Relaxed structures: Fm-3m CsH(100) on Pm-3m BaSnO3(110)

6 cells of CsH(100) on 5 of BaSnO3(110), with [01-3] along [1-1-2]; the film is strained by +3.2% and −2.7% in the plane and +0.2% along its normal. The learned potential PET-MAD placed the film on the substrate, for up to three pairs of terminations. DFT then relaxed up to 6 Å on each side of the interface, with the rest of the substrate held and the rest of the film rigid, and the same atoms of each slab alone.

The interface (35 Ba, 36 Cs, 36 H, 105 O and 35 Sn atoms), relaxed in r2SCAN+rVV10:
247
Lattice="-8.2465 5.8312 0 -4.1233 -11.6624 0 0 0 51.2" pbc="T T F"
O -10.307 -7.192 6.606
O -6.184 -7.192 6.606
O -10.307 -1.361 6.606
O -6.184 -1.361 6.606
O -2.061 -1.361 6.606
Ba -8.245 -5.979 7.615
Ba -4.122 -5.979 7.615
Ba -8.245 -0.147 7.615
Ba -4.122 -0.147 7.615
Ba -8.245 5.684 7.615
O -4.122 -9.041 7.758
O -8.245 -3.21 7.758
O -4.122 -3.21 7.758
O -8.245 2.621 7.758
O -4.122 2.621 7.758
Sn -6.183 -8.688 7.856
Sn -10.307 -2.857 7.856
Sn -6.183 -2.857 7.856
Sn -2.06 -2.857 7.856
Sn -6.183 2.974 7.856
O -10.308 -4.527 9.054
O -6.185 -4.527 9.054
O -2.061 -4.527 9.054
O -6.185 1.304 9.054
O -2.061 1.304 9.054
O -6.188 -7.433 9.427
O -10.312 -1.601 9.427
O -6.188 -1.601 9.427
O -2.065 -1.601 9.427
O -6.188 4.23 9.427
O -4.124 -11.645 10.686
Ba -4.126 -8.774 10.736
Sn -10.309 -5.837 10.69
O -8.247 -5.814 10.686
Sn -6.185 -5.837 10.69
O -4.124 -5.814 10.686
Ba -8.249 -2.942 10.736
Ba -4.126 -2.942 10.736
Sn -10.309 -0.005 10.69
O -8.247 0.017 10.686
Sn -6.185 -0.005 10.69
O -4.124 0.017 10.686
Sn -2.062 -0.005 10.69
Ba -8.249 2.889 10.736
Ba -4.126 2.889 10.736
O -6.185 -7.289 12.159
O -10.308 -4.373 12.159
O -6.185 -4.373 12.159
O -2.062 -4.373 12.159
O -10.308 -1.458 12.159
O -6.185 -1.458 12.159
O -2.062 -1.458 12.159
O -6.185 1.458 12.159
O -2.062 1.458 12.159
O -6.185 4.373 12.159
Sn -6.185 -8.747 13.616
O -4.123 -8.747 13.616
Ba -8.246 -5.831 13.616
Ba -4.123 -5.831 13.616
Sn -10.308 -2.916 13.616
O -8.246 -2.916 13.616
Sn -6.185 -2.916 13.616
O -4.123 -2.916 13.616
Sn -2.062 -2.916 13.616
Ba -8.246 0 13.616
Ba -4.123 0 13.616
Ba 0 0 13.616
O -8.246 2.916 13.616
Sn -6.185 2.916 13.616
O -4.123 2.916 13.616
O -6.185 -7.289 15.074
O -10.308 -4.373 15.074
O -6.185 -4.373 15.074
O -2.062 -4.373 15.074
O -10.308 -1.458 15.074
O -6.185 -1.458 15.074
O -2.062 -1.458 15.074
O -6.185 1.458 15.074
O -2.062 1.458 15.074
O -6.185 4.373 15.074
Ba -4.123 -8.747 16.532
Sn -10.308 -5.831 16.532
O -8.246 -5.831 16.532
Sn -6.185 -5.831 16.532
O -4.123 -5.831 16.532
Sn -2.062 -5.831 16.532
Ba -8.246 -2.916 16.532
Ba -4.123 -2.916 16.532
O -8.246 0 16.532
Sn -6.185 0 16.532
O -4.123 0 16.532
Sn -2.062 0 16.532
O 0 0 16.532
Ba -8.246 2.916 16.532
Ba -4.123 2.916 16.532
O -6.185 -7.289 17.99
O -10.308 -4.373 17.99
O -6.185 -4.373 17.99
O -2.062 -4.373 17.99
O -10.308 -1.458 17.99
O -6.185 -1.458 17.99
O -2.062 -1.458 17.99
O -6.185 1.458 17.99
O -2.062 1.458 17.99
O -6.185 4.373 17.99
Sn -6.185 -8.747 19.448
O -4.123 -8.747 19.448
Ba -8.246 -5.831 19.448
Ba -4.123 -5.831 19.448
Sn -10.308 -2.916 19.448
O -8.246 -2.916 19.448
Sn -6.185 -2.916 19.448
O -4.123 -2.916 19.448
Sn -2.062 -2.916 19.448
Ba -8.246 0 19.448
Ba -4.123 0 19.448
Ba 0 0 19.448
O -8.246 2.916 19.448
Sn -6.185 2.916 19.448
O -4.123 2.916 19.448
O -6.185 -7.289 20.905
O -10.308 -4.373 20.905
O -6.185 -4.373 20.905
O -2.062 -4.373 20.905
O -10.308 -1.458 20.905
O -6.185 -1.458 20.905
O -2.062 -1.458 20.905
O -6.185 1.458 20.905
O -2.062 1.458 20.905
O -6.185 4.373 20.905
Ba -4.135 -8.767 22.309
Sn -2.069 -5.821 22.344
Ba -4.115 2.877 22.337
O -4.119 -11.641 22.375
Sn -10.301 -5.834 22.353
O -8.25 -5.831 22.373
Sn -6.189 -5.82 22.357
O -4.131 -5.843 22.369
Ba -8.214 -2.945 22.363
Ba -4.12 -2.924 22.424
O -8.242 0.015 22.389
Sn -6.175 -0.026 22.389
O -4.118 -0.023 22.364
Sn -2.065 -0.029 22.388
Ba -8.272 2.878 22.359
O -6.18 -7.365 23.694
O -10.335 -1.521 23.697
O -6.16 4.306 23.706
O -6.261 -1.557 23.754
O -1.98 -1.551 23.758
O -6.185 -4.452 23.892
O -2.096 -4.439 23.856
O -10.301 -4.5 23.952
O -6.101 1.342 23.966
O -2.089 1.356 23.96
O -4.132 -9.061 25.244
Sn -6.15 -8.674 25.215
O -4.127 -2.957 25.249
Sn -10.355 -2.867 25.182
O -8.174 2.636 25.237
Sn -6.151 2.967 25.202
Ba -8.263 5.675 25.25
Ba -4.128 -5.812 25.264
O -8.327 -3.155 25.296
Ba -8.31 -0.136 25.253
O -4.075 2.737 25.342
Ba -8.212 -5.919 25.371
Sn -6.213 -2.898 25.364
Sn -2.023 -2.939 25.368
Ba -4.099 -0.12 25.464
O -6.095 -7.23 26.543
H -2.095 -4.284 26.611
H -6.155 -4.229 26.64
O -10.357 -1.51 26.583
O -1.95 -1.362 26.579
O -6.322 -1.321 26.598
O -6.178 4.302 26.623
H -4.284 0.566 28.179
Cs -4.104 -2.345 28.434
Cs -8.408 -2.956 28.507
Cs -7.086 1.113 28.56
Cs -7.852 -8.233 28.657
Cs -3.837 -7.163 28.851
Cs -8.269 4.982 28.86
H -5.071 -9.793 29.173
H -9.612 -5.618 29.214
H -9.161 -0.405 29.747
Cs -3.403 0.413 31.419
H -4.717 -2.736 31.486
H -6.611 1.389 31.584
Cs -3.54 -9.668 31.831
Cs -1.698 -4.03 31.829
H -7.012 -8.377 31.918
H -0.641 -1.042 31.862
Cs -9.865 -7.291 31.985
Cs -5.999 -5.585 32.039
H -3.178 -6.694 32.052
H -8.751 -4.314 32.139
Cs -7.656 -1.55 32.065
H -3.698 -9.51 35.026
Cs -6.79 -8.538 35.026
H -9.883 -7.566 35.026
Cs -2.667 -6.594 35.026
H -5.76 -5.622 35.026
Cs -8.852 -4.65 35.026
H -1.636 -3.679 35.026
Cs -4.729 -2.707 35.026
H -7.821 -1.735 35.026
Cs -0.605 -0.763 35.026
H -3.698 0.209 35.026
Cs -6.79 1.181 35.026
Cs -3.698 -9.51 38.19
H -6.79 -8.538 38.19
Cs -9.883 -7.566 38.19
H -2.667 -6.594 38.19
Cs -5.76 -5.622 38.19
H -8.852 -4.65 38.19
Cs -1.636 -3.679 38.19
H -4.729 -2.707 38.19
Cs -7.821 -1.735 38.19
H -0.605 -0.763 38.19
Cs -3.698 0.209 38.19
H -6.79 1.181 38.19
H -3.705 -9.51 41.376
Cs -6.778 -8.529 41.361
H -9.89 -7.566 41.376
Cs -2.655 -6.586 41.361
H -5.767 -5.622 41.376
Cs -8.84 -4.642 41.361
H -1.644 -3.679 41.376
Cs -4.717 -2.698 41.361
H -7.829 -1.735 41.376
Cs -0.593 -0.754 41.361
H -3.705 0.209 41.376
Cs -6.778 1.189 41.361
Cs -3.697 -9.512 44.521
H -6.793 -8.544 44.451
Cs -9.882 -7.568 44.521
H -2.67 -6.6 44.451
Cs -5.759 -5.625 44.521
H -8.855 -4.656 44.451
Cs -1.636 -3.681 44.521
H -4.732 -2.712 44.451
Cs -7.821 -1.737 44.521
H -0.608 -0.769 44.451
Cs -3.697 0.207 44.521
H -6.793 1.175 44.451

The strained slab of Fm-3m CsH(100) alone (36 Cs and 36 H atoms), relaxed in r2SCAN+rVV10:
72
Lattice="-8.2465 5.8312 0 -4.1233 -11.6624 0 0 0 30.24" pbc="T T F"
Cs -6.668 -8.748 7.195
Cs -2.534 -6.791 7.195
Cs -8.713 -4.853 7.239
Cs -4.61 -2.92 7.201
Cs -0.479 -0.957 7.186
Cs -6.66 0.968 7.219
H -3.586 -9.71 7.307
H -5.644 -5.839 7.306
H -1.529 -3.879 7.299
H -7.702 -1.939 7.309
H -3.593 -0.005 7.301
H -5.648 3.89 7.308
H -6.662 -8.719 10.34
H -4.59 -2.896 10.341
H -0.473 -0.934 10.343
Cs -3.546 -9.674 10.391
H -2.527 -6.771 10.351
Cs -5.6 -5.81 10.392
H -8.712 -4.821 10.353
Cs -1.491 -3.861 10.385
Cs -7.667 -1.918 10.393
Cs -3.555 0.017 10.387
H -6.661 1.003 10.355
Cs -5.636 3.937 10.388
H -3.563 -9.68 13.558
Cs -6.655 -8.709 13.558
Cs -2.532 -6.765 13.558
H -5.625 -5.793 13.558
Cs -8.717 -4.821 13.558
H -1.501 -3.849 13.558
Cs -4.594 -2.877 13.558
H -7.686 -1.905 13.558
Cs -0.47 -0.934 13.558
H -3.563 0.038 13.558
Cs -6.655 1.01 13.558
H -5.625 3.926 13.558
Cs -3.563 -9.68 16.722
H -6.655 -8.709 16.722
H -2.532 -6.765 16.722
Cs -5.625 -5.793 16.722
H -8.717 -4.821 16.722
Cs -1.501 -3.849 16.722
H -4.594 -2.877 16.722
Cs -7.686 -1.905 16.722
H -0.47 -0.934 16.722
Cs -3.563 0.038 16.722
H -6.655 1.01 16.722
Cs -5.625 3.926 16.722
H -3.57 -9.68 19.908
Cs -6.643 -8.7 19.893
Cs -2.52 -6.756 19.893
H -5.632 -5.793 19.908
Cs -8.705 -4.813 19.893
H -1.509 -3.849 19.908
Cs -4.582 -2.869 19.893
H -7.694 -1.905 19.908
Cs -0.458 -0.925 19.893
H -3.57 0.038 19.908
Cs -6.643 1.019 19.893
H -5.632 3.926 19.908
H -6.658 -8.714 22.983
H -2.535 -6.771 22.983
H -8.72 -4.827 22.983
H -4.597 -2.883 22.983
H -0.473 -0.94 22.983
H -6.658 1.004 22.983
Cs -3.562 -9.683 23.054
Cs -5.624 -5.795 23.054
Cs -1.501 -3.852 23.054
Cs -7.686 -1.908 23.054
Cs -3.562 0.036 23.054
Cs -5.624 3.923 23.054
